Relaxed structures: Mn4GeS8

The outermost plane of S on both faces of a (001) film of Mn4GeS8 was replaced by O, Se or Te. The film has 39 atoms in its cell. They relaxed, at the in-plane lattice that an earlier step gave it.

A (001) film of Mn4GeS8, about 14 Å thick (on the ordered crystal's own axes), spin-polarized, relaxed in PBEsol:
39
Lattice="6.5734 0 0 0 6.5734 0 0 0 24.9195" pbc="T T F"
S 3.287 1.327 6.495
S 3.287 5.247 6.495
S 0 1.586 6.633
S 0 4.987 6.633
Mn 1.468 0 7.098
Mn 5.105 0 7.098
Ge 3.287 3.287 7.673
Mn 0 1.404 8.829
Mn 0 5.17 8.829
S 1.456 3.287 9.088
S 5.117 3.287 9.088
S 1.635 0 9.201
S 4.939 0 9.201
S 0 1.883 11.147
S 0 4.691 11.147
S 3.287 1.61 11.285
S 3.287 4.963 11.285
Mn 1.914 3.287 11.477
Mn 4.66 3.287 11.477
Ge 0 0 12.46
Mn 3.287 1.914 13.442
Mn 3.287 4.66 13.442
S 1.61 3.287 13.634
S 4.963 3.287 13.634
S 1.883 0 13.773
S 4.691 0 13.773
S 0 1.635 15.719
S 0 4.939 15.719
S 3.287 1.456 15.832
S 3.287 5.117 15.832
Mn 1.404 0 16.09
Mn 5.17 0 16.09
Ge 3.287 3.287 17.246
Mn 0 1.468 17.821
Mn 0 5.105 17.821
S 1.586 0 18.286
S 4.987 0 18.286
S 1.327 3.287 18.424
S 5.247 3.287 18.424

A (001) film of Mn4GeS8, about 14 Å thick (on the ordered crystal's own axes), with O for the outermost S, spin-polarized, relaxed in PBEsol:
39
Lattice="6.5734 0 0 0 6.5734 0 0 0 24.9375" pbc="T T F"
O 3.287 1.196 6.872
O 3.287 5.377 6.872
Mn 1.737 0 7.011
Mn 4.837 0 7.011
O 0 1.208 7.119
O 0 5.366 7.119
Ge 3.287 3.287 7.24
Mn 0 1.555 8.905
Mn 0 5.019 8.905
S 1.597 3.287 9.023
S 4.976 3.287 9.023
S 1.591 0 9.348
S 4.983 0 9.348
S 0 1.935 11.223
S 0 4.638 11.223
S 3.287 1.612 11.292
S 3.287 4.961 11.292
Mn 1.921 3.287 11.49
Mn 4.652 3.287 11.49
Ge 0 0 12.469
Mn 3.287 1.921 13.448
Mn 3.287 4.652 13.448
S 1.612 3.287 13.646
S 4.961 3.287 13.646
S 1.935 0 13.714
S 4.638 0 13.714
S 0 1.591 15.59
S 0 4.983 15.59
S 3.287 1.597 15.915
S 3.287 4.976 15.915
Mn 1.555 0 16.033
Mn 5.019 0 16.033
Ge 3.287 3.287 17.698
O 1.208 0 17.818
O 5.366 0 17.818
Mn 0 1.737 17.927
Mn 0 4.837 17.927
O 1.196 3.287 18.065
O 5.377 3.287 18.065

A (001) film of Mn4GeS8, about 14 Å thick (on the ordered crystal's own axes), with Se for the outermost S, spin-polarized, relaxed in PBEsol:
39
Lattice="6.5734 0 0 0 6.5734 0 0 0 24.9375" pbc="T T F"
Se 3.287 1.39 6.281
Se 3.287 5.183 6.281
Se 0 1.728 6.491
Se 0 4.846 6.491
Mn 1.414 0 7.025
Mn 5.16 0 7.025
Ge 3.287 3.287 7.746
Mn 0 1.418 8.828
Mn 0 5.155 8.828
S 1.641 0 9.121
S 4.932 0 9.121
S 1.446 3.287 9.117
S 5.127 3.287 9.117
S 0 1.873 11.151
S 0 4.701 11.151
S 3.287 1.611 11.288
S 3.287 4.962 11.288
Mn 1.909 3.287 11.492
Mn 4.665 3.287 11.492
Ge 0 0 12.469
Mn 3.287 1.909 13.446
Mn 3.287 4.665 13.446
S 1.611 3.287 13.649
S 4.962 3.287 13.649
S 1.873 0 13.787
S 4.701 0 13.787
S 3.287 1.446 15.82
S 0 1.641 15.817
S 0 4.932 15.817
S 3.287 5.127 15.82
Mn 1.418 0 16.11
Mn 5.155 0 16.11
Ge 3.287 3.287 17.192
Mn 0 1.414 17.912
Mn 0 5.16 17.912
Se 1.728 0 18.446
Se 4.846 0 18.446
Se 1.39 3.287 18.656
Se 5.183 3.287 18.656

A (001) film of Mn4GeS8, about 14 Å thick (on the ordered crystal's own axes), with Te for the outermost S, spin-polarized, relaxed in PBEsol (doubtful):
39
Lattice="6.5734 0 0 0 6.5734 0 0 0 24.9375" pbc="T T F"
Te 3.287 1.514 5.862
Te 3.287 5.059 5.862
Te 0 1.725 6.264
Te 0 4.849 6.264
Mn 1.579 0 7.005
Mn 4.995 0 7.005
Ge 3.287 3.287 7.781
Mn 0 1.337 8.833
Mn 0 5.236 8.833
S 1.692 0 9.115
S 4.881 0 9.115
S 1.398 3.287 9.102
S 5.175 3.287 9.102
S 0 1.853 11.149
S 0 4.72 11.149
S 3.287 1.612 11.296
S 3.287 4.962 11.296
Mn 1.907 3.287 11.482
Mn 4.666 3.287 11.482
Ge 0 0 12.469
Mn 3.287 1.907 13.456
Mn 3.287 4.666 13.456
S 1.612 3.287 13.641
S 4.962 3.287 13.641
S 1.853 0 13.788
S 4.72 0 13.788
S 3.287 1.398 15.835
S 0 1.692 15.822
S 0 4.881 15.822
S 3.287 5.175 15.835
Mn 1.337 0 16.104
Mn 5.236 0 16.104
Ge 3.287 3.287 17.156
Mn 0 1.579 17.932
Mn 0 4.995 17.932
Te 1.725 0 18.673
Te 4.849 0 18.673
Te 1.514 3.287 19.076
Te 5.059 3.287 19.076
